Relaxed structures: P4/nmm WO3(001) on Cmcm Ta3N5(110)

2 cells of WO3(001) on 1 of Ta3N5(110), with [100] along [1-10]; the film is strained by +3.2% and −3.1% in the plane and +0.5% along its normal. The learned potential PET-MAD placed the film on the substrate, for up to three pairs of terminations. DFT then relaxed up to 6 Å on each side of the interface, with the rest of the substrate held and the rest of the film rigid, and the same atoms of each slab alone.

The strained slab of P4/nmm WO3(001) alone (72 O and 24 W atoms), relaxed in r2SCAN+rVV10:
96
Lattice="5.4743 0 0 0 10.272 0 0 0 38.4" pbc="T T F"
O 0.692 0.064 7.263
O 0.693 5.199 7.259
W 0.694 -0.001 8.945
W 0.694 5.136 8.942
O 2.101 3.88 9.198
O 4.76 3.882 9.197
O 2.102 9.017 9.2
O 4.761 9.018 9.201
O 2.092 1.349 9.254
O 4.778 1.351 9.258
O 2.091 6.485 9.252
O 4.778 6.487 9.255
W 3.432 2.576 9.644
W 3.432 7.711 9.644
O 0.7 0.017 11.268
O 0.699 5.154 11.267
O 3.43 2.617 11.367
O 3.43 7.75 11.367
W 0.698 0.025 13.009
W 0.698 5.162 13.008
O 2.06 1.315 13.296
O 4.796 1.306 13.292
O 2.067 3.881 13.295
O 4.804 3.878 13.298
O 4.796 6.442 13.292
O 2.06 6.451 13.296
O 2.067 9.017 13.295
O 4.804 9.014 13.298
W 3.434 2.595 13.559
W 3.434 7.731 13.559
O 0.696 0.026 15.222
O 0.696 5.162 15.222
O 3.433 2.594 15.309
O 3.433 7.73 15.309
W 0.697 0.027 16.971
W 0.697 5.163 16.971
O 2.06 1.315 17.237
O 4.796 1.306 17.232
O 2.067 3.881 17.236
O 4.804 3.878 17.239
O 4.796 6.442 17.232
O 2.06 6.451 17.237
O 2.067 9.017 17.236
O 4.804 9.014 17.239
W 3.434 2.595 17.5
W 3.434 7.731 17.5
O 0.696 0.026 19.162
O 3.433 2.594 19.25
O 0.696 5.162 19.162
O 3.433 7.73 19.25
W 0.697 0.027 20.912
W 0.697 5.163 20.912
O 2.06 1.315 21.178
O 4.796 1.306 21.173
O 2.067 3.881 21.176
O 4.804 3.878 21.18
O 4.796 6.442 21.173
O 2.06 6.451 21.178
O 2.067 9.017 21.176
O 4.804 9.014 21.18
W 3.434 2.595 21.441
W 3.434 7.731 21.441
O 0.696 0.026 23.103
O 0.696 5.162 23.103
O 3.433 2.594 23.19
O 3.433 7.73 23.19
W 0.697 0.027 24.853
W 0.697 5.163 24.853
O 2.06 1.315 25.118
O 4.796 1.306 25.114
O 2.067 3.881 25.117
O 4.804 3.878 25.12
O 4.796 6.442 25.114
O 2.06 6.451 25.118
O 2.067 9.017 25.117
O 4.804 9.014 25.12
W 3.434 2.595 25.382
W 3.434 7.731 25.382
O 0.7 0.024 27.116
O 3.433 2.598 27.131
O 0.7 5.16 27.116
O 3.433 7.734 27.131
W 0.706 0.03 28.829
W 0.706 5.166 28.829
O 2.019 1.308 29.236
O 4.817 1.282 29.236
O 2.039 3.903 29.244
O 4.836 3.89 29.248
O 2.019 6.444 29.236
O 4.817 6.418 29.236
O 2.039 9.039 29.244
O 4.836 9.025 29.248
W 3.445 2.599 29.518
W 3.445 7.735 29.518
O 3.434 2.594 31.201
O 3.434 7.73 31.201
